Computed properties of Ba2InBiO6 (R-3)

This crystal was modelled from Ba2ScBiO6 (R-3; itself a constructed crystal) by replacing Sc by In.

We optimised the atoms and lattice with plane-wave PBEsol in our DFT code, keeping the symmetry. For comparison we relaxed it with the hybrid HSE06 (our DFT code), the machine-learned potential MACE-MPA-0 and r2SCAN (our DFT code).

Computing times, on virtual CPUs of a shared AMD EPYC server
Method | k-points | One run
PBEsol (our DFT code) | 5×5×5 | 32 s on 1 CPU
r2SCAN (our DFT code) | 5×5×5 | 16 s on 1 CPU
TM (VASP) | 5×5×5 | not given
HSE06 (our DFT code) | 3×3×3 | 32 s on 1 CPU
MACE-MPA-0 | n/a | under 1 s on 1 CPU
One run is the wall time to compute the 10-atom cell from scratch, at fixed geometry with those k-points, plus any analysis of its bands, orbitals and charges, which differs between methods. Semilocal runs correct the energies, forces and stresses of HSE06 (our DFT code) for a coarse k-mesh, and a single run's time leaves them out.

Spin-orbit coupling is left out of the properties listed below, though the crystal holds Bi. The HSE06 k-mesh is coarse, which can put its gap about 0.1 eV off.

{"space_group": "R-3 (No. 148, hexagonal axes)", "abc_angstrom": [5.995, 5.995, 14.484], "angles": [90, 90, 120], "sites": [["O", "18f", 0.2143, 0.3289, 0.0829], ["In", "3b", 0, 0, 0.5], ["Ba", "6c", 0, 0, 0.25], ["Bi", "3a", 0, 0, 0]]}

Ba has 3 O at 2.70 Å; In has 6 O at 2.15 Å; Bi has 6 O at 2.11 Å.

Property | PBEsol | HSE06 | MACE-MPA-0 | r2SCAN
Band gap (eV) | 0.52 | 1.49 | n/a | 0.69
Formation energy (eV/atom) | −1.987 | −1.918 | −2.036 | −2.141
Volume per atom (Å³) | 15.03 | 14.99 | 15.85 | 15.16
Harmonic-mean electron mass (m_e) | 0.551 | 0.261 | n/a | 0.369
Harmonic-mean hole mass (m_e) | 1.70 | n/a | n/a | 1.81
Highest TO phonon at Γ (cm⁻¹) | 642 | n/a | 634 | 670

In PBEsol the gap is indirect; the valence edge is mainly O p; the conduction edge is mainly O p. Local-orbital WC in the program SIESTA disagrees on the harmonic-mean electron mass, giving 0.730 m_e.

At 0 K, PBEsol finds it unstable against strain.